Relaxed surfaces of Sr2RhO5 (Pna21)

Miller indices refer to the conventional cell with roughly a = 7.2 Å, b = 10.9 Å, c = 5.5 Å. A slab's termination, or an adsorbate's site, needn't be the most stable one. Unless it was free, the lattice is the bulk crystal's, which may come from another functional.

A (010) slab (40 O, 8 Rh and 16 Sr atoms), relaxed in r2SCAN:
64
Lattice="7.1455 0 0 -0.0341 10.9263 0 0 0 25.47" pbc="T T F"
O 0.099 4.23 7.756
O 0.082 9.693 7.756
Sr 0.361 1.349 7.921
Sr 0.344 6.812 7.921
O 2.288 2.685 8.71
O 2.432 5.356 8.663
O 2.271 8.149 8.71
O 2.415 10.819 8.663
O 5.2 1.198 8.889
O 5.183 6.662 8.889
Sr 4.663 4.036 9.101
Sr 4.646 9.499 9.101
Rh 1.227 4.105 9.281
Rh 1.211 9.568 9.281
O 6.929 2.922 9.966
O 6.912 8.385 9.967
O 0.274 0.227 10.108
O 0.257 5.69 10.108
Rh 5.834 1.347 10.685
Rh 5.817 6.81 10.685
Sr 2.436 1.325 10.86
Sr 2.419 6.789 10.86
O 2.049 4.005 11.062
O 2.032 9.468 11.062
O 4.619 2.649 11.195
O 4.602 8.112 11.195
O 4.818 5.34 11.251
O 4.801 10.803 11.251
O 6.802 1.449 12.277
Sr 6.994 4.094 12.296
O 6.785 6.912 12.277
Sr 6.977 9.557 12.296
O 3.229 1.449 13.193
Sr 3.421 4.094 13.174
O 3.212 6.912 13.193
Sr 3.404 9.557 13.174
O 1.245 5.34 14.219
O 1.228 10.803 14.219
O 1.046 2.649 14.275
O 1.029 8.112 14.275
O 5.622 4.005 14.408
O 5.605 9.468 14.408
Sr 6.009 1.325 14.61
Sr 5.992 6.789 14.61
Rh 2.261 1.347 14.785
Rh 2.244 6.81 14.785
O 3.847 0.227 15.362
O 3.83 5.69 15.362
O 3.356 2.922 15.503
O 3.339 8.385 15.503
Rh 4.8 4.105 16.189
Rh 4.783 9.568 16.189
Sr 1.09 4.036 16.369
Sr 1.073 9.499 16.369
O 1.628 1.198 16.581
O 1.611 6.662 16.581
O 5.861 2.685 16.76
O 6.005 5.356 16.807
O 5.844 8.149 16.76
O 5.988 10.819 16.807
Sr 3.934 1.349 17.549
Sr 3.917 6.812 17.549
O 3.672 4.23 17.714
O 3.655 9.693 17.714

A (110) slab (80 O, 16 Rh and 32 Sr atoms), relaxed in r2SCAN with the first 52 atoms held:
128
Lattice="10.9263 0 0 0.0223 13.0851 0 0 0 26.9181" pbc="T T F"
O 1.425 2.042 11.465
O 6.888 2.042 11.465
Sr 4.104 2.006 11.584
Sr 9.567 2.006 11.584
O 4.024 4.497 11.574
O 9.488 4.497 11.574
O 2.66 10.756 11.706
O 8.123 10.756 11.706
Sr 1.372 8.38 11.847
Sr 6.835 8.38 11.847
Sr 1.343 4.512 11.945
Sr 6.806 4.512 11.945
Rh 4.097 6.418 11.927
Rh 9.56 6.418 11.927
O 4.157 8.283 11.934
O 9.62 8.283 11.934
O 5.396 10.679 11.868
O 10.859 10.679 11.868
O 4.036 12.895 12.784
O 9.499 12.895 12.784
Sr 1.354 12.549 12.92
Sr 6.817 12.549 12.92
O 2.649 6.346 13.096
O 8.112 6.346 13.096
O 5.384 6.228 13.232
O 10.848 6.228 13.232
O 2.645 2.961 13.686
O 8.109 2.961 13.686
O 5.378 2.83 13.808
O 10.841 2.83 13.808
Sr 4.078 9.724 13.997
Sr 9.541 9.724 13.997
O 1.287 9.371 14.129
O 6.75 9.371 14.129
O 1.414 0.9 14.985
O 6.877 0.9 14.985
Rh 1.353 2.766 14.989
Rh 6.816 2.766 14.989
Sr 4.067 4.666 14.965
Sr 9.53 4.666 14.965
O 2.657 11.582 15.041
O 8.12 11.582 15.041
Sr 4.092 0.806 15.067
Sr 9.556 0.806 15.067
O 5.389 11.524 15.21
O 10.852 11.524 15.21
O 1.275 4.688 15.341
O 6.739 4.688 15.341
Sr 1.361 7.176 15.327
Sr 6.824 7.176 15.327
O 4.146 7.135 15.45
O 9.609 7.135 15.45
O 2.711 6.825 7.788
O 8.174 6.825 7.788
O 5.389 6.736 7.897
O 10.852 6.736 7.897
O 1.292 0.177 8.177
O 6.755 0.177 8.177
Sr 4.129 0.355 8.334
Sr 9.592 0.355 8.334
Sr 4.098 4.771 9.015
Sr 9.561 4.771 9.015
Rh 1.375 6.662 8.978
Rh 6.838 6.662 8.978
O 2.745 2.361 9.08
O 8.208 2.361 9.08
O 1.435 4.816 9.147
O 6.898 4.816 9.147
O 5.359 2.343 9.221
O 10.822 2.343 9.221
Sr 4.134 8.438 9.273
Sr 9.597 8.438 9.273
O 1.33 8.682 9.353
O 6.793 8.682 9.353
O 4.163 11.018 9.362
O 9.626 11.018 9.362
Sr 1.377 11.107 9.503
Sr 6.84 11.107 9.503
Rh 1.366 1.355 9.716
Rh 6.829 1.355 9.716
O 2.818 0.021 10.375
O 8.281 0.021 10.375
O 2.852 6.651 10.414
O 8.315 6.651 10.414
O 0.097 6.527 10.588
O 5.56 6.527 10.588
O 0.081 13.036 10.56
O 5.544 13.036 10.56
Rh 4.102 11.804 11.176
Rh 9.565 11.804 11.176
Rh 1.358 10.461 15.737
Rh 6.821 10.461 15.737
O 2.831 2.658 16.303
O 8.294 2.658 16.303
O 2.801 9.241 16.35
O 8.264 9.241 16.35
O 0.119 2.539 16.521
O 5.582 2.539 16.521
O 0.094 9.152 16.537
O 5.557 9.152 16.537
Rh 4.088 7.828 17.198
Rh 9.551 7.828 17.197
Sr 4.098 11.162 17.408
Sr 9.561 11.162 17.408
O 4.036 0.502 17.56
O 9.499 0.502 17.56
Sr 1.365 0.735 17.642
Sr 6.829 0.735 17.642
O 1.409 11.246 17.555
O 6.872 11.246 17.555
O 2.604 6.856 17.688
O 8.067 6.856 17.688
O 4.122 4.367 17.773
O 9.585 4.367 17.773
O 5.452 6.813 17.846
O 10.915 6.813 17.846
Rh 4.077 2.52 17.937
Rh 9.54 2.52 17.937
Sr 1.335 4.418 17.898
Sr 6.798 4.418 17.898
Sr 1.386 8.833 18.584
Sr 6.85 8.833 18.584
O 4.018 9.01 18.735
O 9.481 9.009 18.735
O 2.605 2.444 18.989
O 8.068 2.444 18.989
O 5.391 2.352 19.148
O 10.854 2.352 19.148

A (100) slab (80 O, 16 Rh and 32 Sr atoms), relaxed in r2SCAN with the first 52 atoms held:
128
Lattice="10.9263 0 0 0 10.9618 0 0 0 29.5912" pbc="T T F"
O 2.623 4.24 12.532
O 8.086 4.24 12.532
O 5.356 4.196 12.705
O 10.819 4.196 12.705
Sr 4.045 6.367 12.672
Sr 9.508 6.367 12.672
Rh 4.064 10.267 12.743
Rh 9.527 10.267 12.743
O 1.253 6.591 12.975
O 6.716 6.591 12.975
O 3.991 1.107 13.497
O 9.454 1.107 13.497
Rh 1.331 4.788 13.729
Rh 6.794 4.788 13.729
Sr 1.31 0.892 13.799
Sr 6.773 0.892 13.799
O 2.615 9.689 13.762
O 8.078 9.689 13.762
O 5.351 9.713 13.94
O 10.814 9.713 13.94
O 1.391 3.223 14.746
O 6.855 3.223 14.746
O 2.871 5.495 14.846
O 8.335 5.495 14.846
Sr 4.07 3.189 14.865
Sr 9.533 3.189 14.865
O 0.138 5.466 15.196
O 5.601 5.466 15.196
Sr 1.327 7.775 15.177
Sr 6.79 7.775 15.177
O 4.112 7.742 15.303
O 9.575 7.742 15.303
O 2.612 1.241 16.104
O 8.075 1.241 16.104
Sr 4.034 10.076 16.244
Sr 9.497 10.076 16.244
O 5.344 1.284 16.278
O 10.808 1.284 16.278
Rh 4.053 6.176 16.316
Rh 9.516 6.176 16.316
O 1.242 9.852 16.548
O 6.705 9.852 16.548
O 3.98 4.374 17.07
O 9.443 4.374 17.07
Rh 1.32 0.693 17.302
Rh 6.783 0.693 17.302
O 2.604 6.754 17.334
O 8.067 6.754 17.334
Sr 1.298 4.589 17.372
Sr 6.762 4.589 17.372
O 5.34 6.73 17.513
O 10.803 6.73 17.513
O 5.226 5.417 7.806
O 10.689 5.417 7.806
Sr 3.998 3.279 7.956
Sr 9.461 3.279 7.956
Sr 1.308 7.397 8.132
Sr 6.771 7.397 8.132
O 3.891 7.809 8.091
O 9.354 7.809 8.091
O 2.549 5.247 8.164
O 8.012 5.247 8.164
O 2.624 1.301 8.877
O 8.087 1.301 8.877
O 5.314 1.299 9.056
O 10.777 1.299 9.056
Rh 4.018 6.158 9.062
Rh 9.481 6.158 9.062
O 1.264 9.836 9.287
O 6.727 9.836 9.287
Sr 4.072 9.951 9.399
Sr 9.535 9.951 9.399
Rh 1.32 0.709 10.037
Rh 6.783 0.709 10.037
O 4.179 4.367 10.03
O 9.642 4.367 10.03
O 5.454 6.829 10.147
O 10.917 6.829 10.147
O 2.728 6.8 10.325
O 8.191 6.8 10.325
Sr 1.307 4.73 10.417
Sr 6.77 4.73 10.417
O 1.371 2.256 11.075
O 6.834 2.256 11.075
Sr 4.083 2.295 11.307
Sr 9.546 2.295 11.307
O 2.794 10.939 11.279
O 8.257 10.939 11.279
O 0.069 0.002 11.511
O 5.532 0.002 11.511
Sr 1.339 8.646 11.559
Sr 6.802 8.646 11.559
O 4.134 8.704 11.731
O 9.597 8.704 11.731
O 1.413 2.294 18.351
O 6.877 2.294 18.351
O 2.751 0.033 18.514
O 8.214 0.033 18.514
Sr 4.103 2.207 18.509
Sr 9.566 2.207 18.509
O 4.079 8.737 18.501
O 9.543 8.737 18.501
O 0.073 0.053 18.714
O 5.536 0.053 18.714
Sr 1.3 8.647 18.654
Sr 6.763 8.647 18.654
O 5.079 4.306 19.557
O 10.542 4.306 19.556
Sr 4.008 6.58 19.707
Sr 9.471 6.58 19.707
O 1.837 5.531 19.82
O 7.3 5.531 19.82
Rh 4.057 10.094 19.836
Rh 9.52 10.094 19.836
Sr 1.363 0.634 20.744
Sr 6.826 0.634 20.744
O 4.021 0.806 20.728
O 9.484 0.806 20.728
O 2.63 9.333 20.688
O 8.094 9.333 20.688
O 5.391 9.291 20.768
O 10.854 9.291 20.768
Rh 0.778 4.568 20.969
Rh 6.242 4.568 20.969
O 1.412 3.069 21.565
O 6.875 3.069 21.565
O 5.279 5.705 21.867
O 10.742 5.705 21.867

A (120) slab (120 O, 24 Rh and 48 Sr atoms), relaxed in r2SCAN with the first 114 atoms held:
192
Lattice="10.9263 0 0 0.0445 18.0109 0 0 0 30.9121" pbc="T T F"
Sr 4.078 7.997 12.049
Sr 9.541 7.997 12.049
Sr 1.354 11.02 11.971
Sr 6.817 11.02 11.971
O 4.036 11.39 11.958
O 9.499 11.39 11.958
O 0.16 0.353 12.102
O 5.623 0.353 12.102
O 1.287 7.62 12.056
O 6.75 7.62 12.056
O 4.047 16.213 12.375
O 9.51 16.213 12.375
Sr 1.361 5.152 12.456
Sr 6.824 5.152 12.456
O 4.146 5.072 12.559
O 9.609 5.072 12.559
Sr 1.365 16.104 12.73
Sr 6.828 16.104 12.73
Rh 4.12 17.908 13.347
Rh 9.583 17.908 13.347
O 2.657 9.403 13.651
O 8.12 9.403 13.651
O 5.389 9.291 13.791
O 10.852 9.291 13.791
Sr 1.35 1.774 13.923
Sr 6.813 1.774 13.923
Rh 1.364 8.119 13.945
Rh 6.827 8.119 13.945
O 5.4 13.899 13.928
O 10.863 13.899 13.928
O 2.668 14.063 13.856
O 8.131 14.063 13.856
O 4.134 1.654 13.973
O 9.598 1.654 13.973
O 2.905 6.803 14.064
O 8.368 6.803 14.064
O 0.171 6.542 14.3
O 5.634 6.542 14.3
Rh 4.086 5.222 14.418
Rh 9.549 5.222 14.418
Sr 4.115 11.571 14.442
Sr 9.578 11.571 14.442
O 1.436 11.687 14.397
O 6.899 11.687 14.397
O 2.671 17.452 14.425
O 8.134 17.452 14.425
O 5.407 17.296 14.514
O 10.87 17.296 14.514
O 2.638 4.062 14.579
O 8.101 4.062 14.579
O 5.373 3.935 14.707
O 10.837 3.935 14.707
Rh 1.375 13.446 15.02
Rh 6.838 13.446 15.02
Sr 4.089 15.246 15.629
Sr 9.553 15.246 15.629
O 1.425 8.265 15.806
O 6.888 8.265 15.806
Sr 4.104 8.191 15.906
Sr 9.567 8.191 15.906
O 1.298 15.142 15.991
O 6.761 15.142 15.991
Sr 1.332 5.35 16.32
Sr 6.795 5.35 16.32
O 4.013 5.721 16.307
O 9.477 5.721 16.307
O 2.916 12.991 16.26
O 8.379 12.991 16.26
O 1.264 1.951 16.405
O 6.728 1.951 16.405
Sr 4.056 2.328 16.398
Sr 9.519 2.328 16.398
O 0.182 12.695 16.451
O 5.646 12.695 16.451
O 4.024 10.543 16.724
O 9.488 10.543 16.724
Sr 1.383 17.493 16.805
Sr 6.846 17.493 16.805
O 4.168 17.413 16.908
O 9.631 17.413 16.908
Sr 1.343 10.435 17.079
Sr 6.806 10.435 17.079
Rh 4.097 12.239 17.696
Rh 9.56 12.239 17.696
O 2.634 3.733 18
O 8.097 3.733 18
O 5.367 3.622 18.14
O 10.83 3.622 18.14
O 2.645 8.393 18.205
O 8.109 8.393 18.205
Rh 1.342 2.449 18.294
Rh 6.805 2.449 18.294
O 5.378 8.229 18.276
O 10.841 8.229 18.276
O 4.157 13.995 18.322
O 9.62 13.995 18.322
Sr 1.372 14.116 18.272
Sr 6.835 14.116 18.272
O 2.883 1.133 18.412
O 8.346 1.133 18.412
O 0.149 0.872 18.649
O 5.612 0.872 18.649
O 1.414 6.017 18.746
O 6.877 6.017 18.746
Sr 4.092 5.902 18.791
Sr 9.556 5.902 18.791
O 2.649 11.782 18.774
O 8.112 11.782 18.774
Rh 4.108 17.563 18.767
Rh 9.572 17.563 18.767
O 5.384 11.626 18.863
O 10.848 11.626 18.863
O 2.66 16.403 18.928
O 8.123 16.403 18.928
O 1.344 13.137 7.73
O 6.807 13.137 7.73
Sr 4.059 13.302 7.957
Sr 9.522 13.302 7.957
O 4.053 10.772 8.167
O 9.517 10.772 8.167
Sr 1.312 10.694 8.461
Sr 6.775 10.694 8.461
O 2.801 14.912 9.349
O 8.265 14.912 9.35
O 5.418 15.009 9.275
O 10.881 15.009 9.275
Rh 1.331 13.834 9.546
Rh 6.794 13.834 9.546
O 2.682 1.719 9.569
O 8.145 1.719 9.569
O 5.357 1.508 9.657
O 10.82 1.508 9.657
O 2.616 12.247 9.894
O 8.079 12.247 9.894
O 5.376 12.346 9.852
O 10.839 12.346 9.852
Sr 4.148 17.288 10.03
Sr 9.611 17.288 10.03
Rh 4.047 10.857 10.094
Rh 9.51 10.857 10.094
O 1.529 17.33 10.125
O 6.992 17.33 10.125
O 2.734 9.587 10.319
O 5.412 9.644 10.327
O 8.197 9.587 10.319
O 10.875 9.644 10.327
Rh 1.37 1.096 10.626
Rh 6.833 1.096 10.626
O 1.298 13.981 11.409
O 6.761 13.981 11.409
Sr 4.134 2.668 11.515
Sr 9.597 2.668 11.515
Sr 4.061 13.879 11.601
Sr 9.524 13.879 11.601
O 1.289 2.881 11.668
O 6.752 2.881 11.668
O 2.884 0.626 11.965
O 8.347 0.626 11.965
O 5.452 16.344 19.056
O 10.915 16.344 19.056
Rh 1.346 7.809 19.366
Rh 6.809 7.809 19.366
Sr 4.039 9.659 19.894
Sr 9.502 9.659 19.894
Sr 4.098 2.553 20.115
Sr 9.561 2.553 20.115
O 1.407 2.571 20.259
O 6.87 2.571 20.259
O 1.27 9.407 20.392
O 6.734 9.407 20.392
Sr 1.431 17.914 20.455
Sr 6.894 17.914 20.455
O 3.968 0.119 20.634
O 9.431 0.119 20.634
O 2.825 7.23 20.604
O 8.288 7.23 20.604
O 0.109 7.01 20.732
O 5.572 7.01 20.732
O 4.046 4.794 21.069
O 9.509 4.794 21.069
Sr 1.387 4.964 21.17
Sr 6.85 4.964 21.17
Rh 4.088 6.594 22.058
Rh 9.551 6.594 22.058
O 4.147 8.434 22.547
O 9.611 8.434 22.547
Sr 1.333 8.192 22.572
Sr 6.796 8.192 22.572
O 2.637 6.136 23.049
O 8.1 6.136 23.049
O 5.408 6.055 23.156
O 10.871 6.055 23.156
